Relaxed point defects in Ti6Ga2O (Fm-3m)

Each is one defect in a periodic cell, named by the atoms that it adds and removes. Nearby atoms may have rearranged, and its site needn't be the most stable one. Unless it was free, the lattice is the bulk crystal's, which may come from another functional.

N in place of one O atom (Ga12NO5Ti36, charge +1), relaxed in r2SCAN:
54
Lattice="8.0907 -4.0454 4.0454 8.0907 4.0454 -4.0454 4.0454 8.0907 4.0454" pbc="T T T"
Ti 8.065 3.989 -1.956
Ga 10.086 6.02 -1.865
N 1.959 1.945 -0.007
Ti 3.976 1.941 -0.013
Ti 12.134 1.894 -0.028
Ti 8.045 2.074 0.03
O 4.015 4.005 0.002
Ti 6.113 4.015 0.014
Ti 10.001 4.002 0.029
O 12.106 4.002 0.003
Ti 14.211 4.015 -0.008
Ti 8.023 5.957 0.026
Ti 12.11 6.114 0.043
O 8.062 8.06 0
Ti 10.165 8.073 0.045
Ti 12.116 10.094 0.01
Ti 12.123 -0.04 1.902
Ti 12.104 8.063 1.944
Ti 4.037 -0.072 1.968
Ga 6.021 1.992 2.037
Ga 10.079 1.979 2.015
Ga 14.135 1.975 2.02
Ti 8.045 4 1.952
Ti 16.123 4.025 1.956
Ga 6.025 6.043 2.025
Ga 10.077 6.027 2.016
Ga 14.127 6.036 2.016
Ga 10.077 10.09 2.039
Ga 14.126 10.081 2.031
Ti 8.019 0.004 2.073
Ti 4.003 4.027 2.135
Ti 12.107 3.996 2.089
Ti 8.089 8.031 2.082
Ti 16.165 8.054 2.097
Ti 10.018 -0.072 4.035
Ti 8.078 1.897 4.037
Ti 12.109 2.037 4.035
O 8.06 4.003 4.049
Ti 10.163 3.997 4.016
Ti 14.039 3.993 4.009
Ti 12.093 5.949 3.982
Ti 8.062 6.108 4.047
Ti 16.169 6.114 4.007
Ti 6.04 8.015 4.046
Ti 9.987 8.056 4.042
O 12.086 8.06 4.034
Ti 14.189 8.055 4.031
Ti 18.169 8.051 3.987
Ti 8.021 -2.066 4.056
Ti 5.953 4.031 4.062
Ga 14.111 6.037 5.906
Ti 12.075 4.003 6.002
Ga 10.089 1.976 6.055
Ga 10.092 6.027 6.054

N in place of one O atom (Ga12NO5Ti36, atomic moments summing to 0.9 μB), relaxed in r2SCAN:
54
Lattice="8.0907 -4.0454 4.0454 8.0907 4.0454 -4.0454 4.0454 8.0907 4.0454" pbc="T T T"
Ti 8.066 3.983 -1.956
Ga 10.083 6.019 -1.867
Ti 3.976 1.931 -0.001
Ti 12.132 1.889 -0.014
Ti 8.046 2.068 0.04
O 4.015 4.002 0.004
Ti 6.116 4.009 0.019
Ti 10.003 3.997 0.034
O 12.107 3.998 0
Ti 14.212 4.012 0.004
Ti 8.019 5.955 0.033
Ti 12.107 6.112 0.043
Ti 10.161 8.081 0.045
Ti 12.123 10.097 -0.003
Ti 12.126 -0.049 1.912
Ti 16.127 4.019 1.95
Ti 12.104 8.067 1.939
Ti 4.037 -0.079 1.966
Ga 6.017 1.989 2.037
Ga 10.082 1.972 2.019
Ga 14.137 1.972 2.02
Ti 8.049 3.994 1.956
Ga 6.026 6.043 2.025
Ga 10.077 6.03 2.014
Ga 14.129 6.04 2.014
Ga 10.083 10.09 2.036
Ga 14.129 10.078 2.03
Ti 8.009 -0.003 2.075
Ti 3.998 4.027 2.134
Ti 12.105 3.996 2.085
Ti 8.083 8.034 2.077
Ti 16.171 8.059 2.102
N 10.042 -2.102 4.032
Ti 10.014 -0.072 4.028
Ti 8.071 1.902 4.035
Ti 12.108 2.043 4.034
Ti 10.162 4 4.01
Ti 14.037 4.003 4.004
O 16.147 4.02 4.038
Ti 12.084 5.953 3.976
Ti 8.063 6.11 4.043
Ti 16.176 6.127 4.009
Ti 9.986 8.058 4.033
O 12.085 8.058 4.031
Ti 14.188 8.057 4.028
Ti 18.184 8.061 4.013
Ti 8.018 -2.063 4.054
Ti 5.952 4.025 4.052
O 8.059 4.008 4.054
Ti 6.049 8.019 4.055
Ga 14.11 6.038 5.905
Ti 12.08 4.007 5.994
Ga 10.091 1.982 6.054
Ga 10.091 6.028 6.055

N in place of one O atom (Ga26NO12Ti78, charge -1), relaxed in r2SCAN:
117
Lattice="12.1361 0 -4.0454 4.0454 -12.1361 0 0 4.0454 -12.1361" pbc="T T T"
Ti 12.135 -8.086 -14.235
Ga 10.112 -6.07 -14.16
Ga 14.164 -6.07 -14.166
Ga 10.114 -2.021 -14.161
Ti 12.138 0 -14.235
Ga 10.116 2.026 -14.162
Ti 12.134 -4.049 -14.081
Ti 8.089 -0.002 -14.081
Ti 6.135 -8.09 -12.136
Ti 10.029 -8.09 -12.136
O 12.135 -8.089 -12.135
Ti 14.241 -8.091 -12.133
Ti 8.091 -6.151 -12.137
Ti 4.049 -6.001 -12.136
Ti 12.14 -5.983 -12.136
Ti 5.986 -4.043 -12.136
O 8.092 -4.045 -12.136
Ti 10.198 -4.046 -12.137
Ti 14.074 -4.044 -12.136
Ti 4.043 -2.108 -12.136
Ti 12.132 -2.107 -12.136
Ti 8.095 -1.938 -12.136
Ti 1.941 -0.003 -12.136
O 4.047 -0.001 -12.135
Ti 6.153 -0.002 -12.135
Ti 10.028 0 -12.135
O 12.135 -0.001 -12.135
Ti 8.087 1.939 -12.137
Ti 4.051 2.105 -12.135
Ti 12.139 2.105 -12.132
Ti 8.097 -8.088 -10.189
Ti 4.048 -4.039 -10.189
Ti 12.139 -4.043 -10.192
Ti 8.094 0.002 -10.192
Ti 4.043 -8.095 -10.053
Ga 6.065 -6.073 -10.117
Ga 10.113 -6.066 -10.114
Ga 14.16 -6.07 -10.113
Ga 2.021 -2.026 -10.113
Ga 6.069 -2.024 -10.113
Ga 10.113 -2.026 -10.11
Ga 2.018 2.029 -10.118
Ga 6.068 2.022 -10.113
Ga 10.114 2.025 -10.113
Ti 12.133 -8.093 -10.034
Ti 8.089 -4.05 -10.034
Ti 4.042 -0.004 -10.034
Ti 12.134 -0.004 -10.035
Ti 12.14 -10.029 -8.09
Ti 5.987 -8.09 -8.088
O 8.092 -8.09 -8.09
Ti 10.198 -8.091 -8.09
Ti 14.076 -8.09 -8.091
Ti 12.134 -6.152 -8.092
Ti 4.041 -6.15 -8.09
Ti 8.096 -5.983 -8.091
O 4.046 -4.045 -8.09
Ti 6.153 -4.048 -8.091
Ti 10.029 -4.043 -8.09
O 12.136 -4.046 -8.092
Ti 8.086 -2.108 -8.091
Ti 4.048 -1.939 -8.09
Ti 12.141 -1.941 -8.092
Ti 2.106 -0.001 -8.091
Ti 5.984 0.001 -8.092
O 8.09 0 -8.092
Ti 10.196 -0.001 -8.094
Ti 4.042 1.938 -8.092
Ga 6.068 -10.116 -6.069
Ga 10.114 -10.112 -6.069
Ga 14.164 -10.12 -6.064
Ti 4.048 -8.087 -6.147
Ti 12.141 -8.087 -6.148
Ga 6.069 -6.065 -6.072
Ga 10.113 -6.067 -6.068
Ga 14.161 -6.065 -6.069
Ti 8.093 -4.041 -6.148
Ga 2.022 -2.021 -6.069
Ga 6.069 -2.025 -6.068
Ga 10.117 -2.018 -6.065
Ti 4.049 0.002 -6.148
Ti 12.139 0.004 -6.129
Ti 8.089 -8.093 -5.99
Ti 12.134 -4.052 -5.992
Ti 4.043 -4.048 -5.99
Ti 8.085 -0.003 -5.992
Ti 4.043 -10.196 -4.05
Ti 12.13 -10.196 -4.047
Ti 8.095 -10.029 -4.045
O 4.047 -8.09 -4.046
Ti 6.154 -8.091 -4.046
Ti 10.029 -8.089 -4.047
O 12.135 -8.09 -4.046
Ti 14.241 -8.087 -4.046
Ti 8.087 -6.153 -4.046
Ti 4.049 -5.984 -4.046
Ti 12.139 -5.983 -4.046
Ti 2.108 -4.047 -4.045
Ti 5.984 -4.045 -4.045
O 8.09 -4.046 -4.046
Ti 10.196 -4.048 -4.046
Ti 4.042 -2.108 -4.045
Ti 12.133 -2.09 -4.046
Ti 8.091 -1.94 -4.045
Ti 1.941 0 -4.049
O 4.046 -0.001 -4.047
Ti 6.153 -0.001 -4.045
Ti 10.047 -0.001 -4.046
Ti 8.093 -8.089 -2.101
Ti 4.048 -4.042 -2.101
Ga 6.065 -10.117 -2.02
Ga 6.068 -6.07 -2.021
Ga 2.017 -2.021 -2.016
Ga 6.07 -2.021 -2.022
Ti 4.043 -8.091 -1.947
Ti 4.047 -0.005 -1.947
N 0 0 0

One Ti vacancy (Ga16O8Ti47, net moment 4 μB), relaxed in r2SCAN:
71
Lattice="8.0907 0 -8.0907 -8.0907 -8.0907 0 0 8.0907 -8.0907" pbc="T T T"
Ga 6.082 6.078 -14.169
Ti 0.079 0 -14.131
Ga 2.018 2.054 -14.127
Ti 4.045 4.05 -14.083
Ti -1.927 0 -12.161
Ti -0.004 -1.94 -12.144
O -4.023 0 -12.101
Ti 1.957 0 -12.109
Ti -0.004 1.94 -12.144
Ti 4.045 2.099 -12.131
O 0.007 4.045 -12.136
Ti 2.097 4.045 -12.136
Ti 5.998 4.045 -12.136
Ti 4.045 5.992 -12.141
Ti -0.002 0 -10.186
Ti 4.045 4.041 -10.19
Ga -2.042 -2.016 -10.107
Ga 2.022 -2.028 -10.119
Ga -2.042 2.016 -10.107
Ga 2.022 2.028 -10.119
Ga 6.082 2.013 -10.103
Ga 2.018 6.036 -10.145
Ti -0.004 -4.053 -10.031
Ti -4.143 0 -10.015
Ti 4.033 0 -10.046
Ti -0.004 4.053 -10.031
Ti 0.079 -6.04 -8.091
Ti -1.927 -4.07 -8.091
O -4.023 -4.01 -8.091
Ti 1.957 -4.018 -8.091
Ti -0.002 -2.096 -8.091
Ti 4.033 -1.956 -8.091
Ti -4.143 -1.925 -8.091
Ti -2.106 0 -8.091
O -0.012 0 -8.091
Ti 2.094 0 -8.091
Ti 5.972 0 -8.091
O 8.072 0 -8.091
Ti -4.143 1.925 -8.091
Ti 4.033 1.956 -8.091
Ti -0.002 2.096 -8.091
O -4.023 4.01 -8.091
Ti 1.957 4.018 -8.091
Ti -1.927 4.07 -8.091
Ti 0.079 6.04 -8.091
Ti -0.004 -4.053 -6.15
Ti -4.143 0 -6.166
Ti -0.004 4.053 -6.15
Ga -2.008 -6.078 -6.078
Ga -2.042 -2.016 -6.075
Ga 2.022 -2.028 -6.063
Ti 4.033 0 -6.135
Ga -2.042 2.016 -6.075
Ga 2.022 2.028 -6.063
Ti -4.046 -4.05 -5.992
Ga -6.073 -2.054 -6.036
Ti -0.002 0 -5.995
Ti -4.046 -5.992 -4.05
O -4.023 0 -4.08
Ti 1.957 0 -4.072
O -8.084 -4.045 -4.045
Ti -5.994 -4.045 -4.045
Ti -2.092 -4.045 -4.045
Ti -4.046 -2.099 -4.041
Ti -0.004 -1.94 -4.037
Ti -1.927 0 -4.02
Ti -0.004 1.94 -4.037
Ga -6.073 -6.036 -2.054
Ti -4.046 -4.041 -2.099
Ti 0.079 0 -2.05
Ga -2.008 -2.013 -2.013

One interstitial H atom (Ga26HO13Ti78, charge +1), relaxed in r2SCAN:
118
Lattice="12.1361 0 -4.0454 4.0454 -12.1361 0 0 4.0454 -12.1361" pbc="T T T"
Ti 12.138 -8.089 -14.235
Ga 10.112 -6.07 -14.159
Ga 14.157 -6.069 -14.158
Ga 10.113 -2.022 -14.161
Ti 12.136 0.003 -14.237
Ga 10.113 2.021 -14.158
Ti 12.132 -4.05 -14.078
Ti 8.089 0 -14.081
Ti 6.154 -8.091 -12.136
Ti 10.03 -8.089 -12.135
O 12.136 -8.09 -12.135
Ti 14.243 -8.092 -12.134
Ti 8.089 -6.154 -12.135
Ti 4.048 -6.008 -12.135
Ti 12.139 -5.984 -12.134
H 4.045 -4.045 -12.136
Ti 6.008 -4.044 -12.135
O 8.095 -4.045 -12.135
Ti 10.198 -4.047 -12.135
Ti 14.072 -4.044 -12.136
Ti 4.042 -2.082 -12.136
Ti 12.13 -2.107 -12.136
Ti 8.094 -1.935 -12.135
Ti 1.936 0 -12.136
O 4.046 0.004 -12.135
Ti 6.155 0.001 -12.135
Ti 10.03 0.001 -12.137
O 12.136 -0.001 -12.136
Ti 8.089 1.939 -12.135
Ti 4.05 2.107 -12.135
Ti 12.14 2.106 -12.135
Ti 8.094 -8.088 -10.191
Ti 4.047 -4.042 -10.171
Ti 12.138 -4.043 -10.19
Ti 8.096 0.005 -10.19
Ga 6.071 -6.071 -10.111
Ga 10.115 -6.066 -10.112
Ga 14.16 -6.069 -10.111
Ga 2.018 -2.024 -10.111
Ga 6.071 -2.018 -10.111
Ga 10.115 -2.026 -10.111
Ga 2.021 2.025 -10.114
Ga 6.069 2.023 -10.112
Ga 10.114 2.025 -10.113
Ti 4.043 -8.094 -10.032
Ti 12.134 -8.093 -10.034
Ti 8.088 -4.048 -10.032
Ti 4.041 -0.002 -10.033
Ti 12.134 -0.003 -10.036
Ti 12.139 -10.029 -8.091
Ti 5.984 -8.091 -8.089
O 8.09 -8.09 -8.09
Ti 10.196 -8.09 -8.092
Ti 14.073 -8.09 -8.089
Ti 4.041 -6.155 -8.092
Ti 12.133 -6.152 -8.091
Ti 8.094 -5.984 -8.089
O 4.045 -4.046 -8.089
Ti 6.154 -4.046 -8.091
Ti 10.03 -4.045 -8.089
O 12.136 -4.046 -8.09
Ti 8.088 -2.107 -8.09
Ti 4.048 -1.936 -8.092
Ti 12.14 -1.939 -8.089
Ti 2.106 0.001 -8.091
Ti 5.984 0.001 -8.09
O 8.09 0 -8.091
Ti 10.197 -0.002 -8.091
Ti 4.041 1.939 -8.091
Ga 6.068 -10.116 -6.069
Ga 10.111 -10.113 -6.069
Ga 14.157 -10.119 -6.069
Ti 4.048 -8.088 -6.144
Ti 12.139 -8.088 -6.149
Ga 6.068 -6.065 -6.069
Ga 10.111 -6.069 -6.067
Ga 14.158 -6.062 -6.07
Ti 8.092 -4.042 -6.146
Ga 2.02 -2.021 -6.069
Ga 6.066 -2.023 -6.067
Ga 10.112 -2.023 -6.068
Ti 4.046 0.002 -6.145
Ti 12.139 0.003 -6.148
Ti 8.088 -8.093 -5.99
Ti 4.043 -4.047 -5.991
Ti 12.132 -4.048 -5.989
Ti 8.087 -0.005 -5.991
Ti 4.043 -10.2 -4.044
Ti 12.133 -10.201 -4.046
Ti 8.095 -10.029 -4.045
O 4.046 -8.089 -4.046
Ti 6.154 -8.092 -4.044
Ti 10.028 -8.091 -4.046
O 12.131 -8.091 -4.046
Ti 14.218 -8.092 -4.047
Ti 8.087 -6.152 -4.047
Ti 4.049 -5.98 -4.044
Ti 12.138 -5.982 -4.046
Ti 2.106 -4.044 -4.046
Ti 5.984 -4.042 -4.046
O 8.09 -4.045 -4.045
Ti 10.195 -4.045 -4.045
Ti 4.04 -2.106 -4.045
Ti 12.131 -2.106 -4.045
Ti 8.092 -1.938 -4.045
Ti 1.938 -0.001 -4.046
O 4.045 0 -4.045
Ti 6.151 -0.001 -4.044
Ti 10.027 0 -4.044
O 12.135 -0.003 -4.045
Ti 8.093 -8.087 -2.103
Ti 4.048 -4.041 -2.103
Ga 6.071 -10.114 -2.024
Ti 4.044 -8.094 -1.964
Ga 6.07 -6.065 -2.023
Ga 2.021 -2.024 -2.02
Ga 6.069 -2.02 -2.022
Ti 4.044 -0.004 -1.944
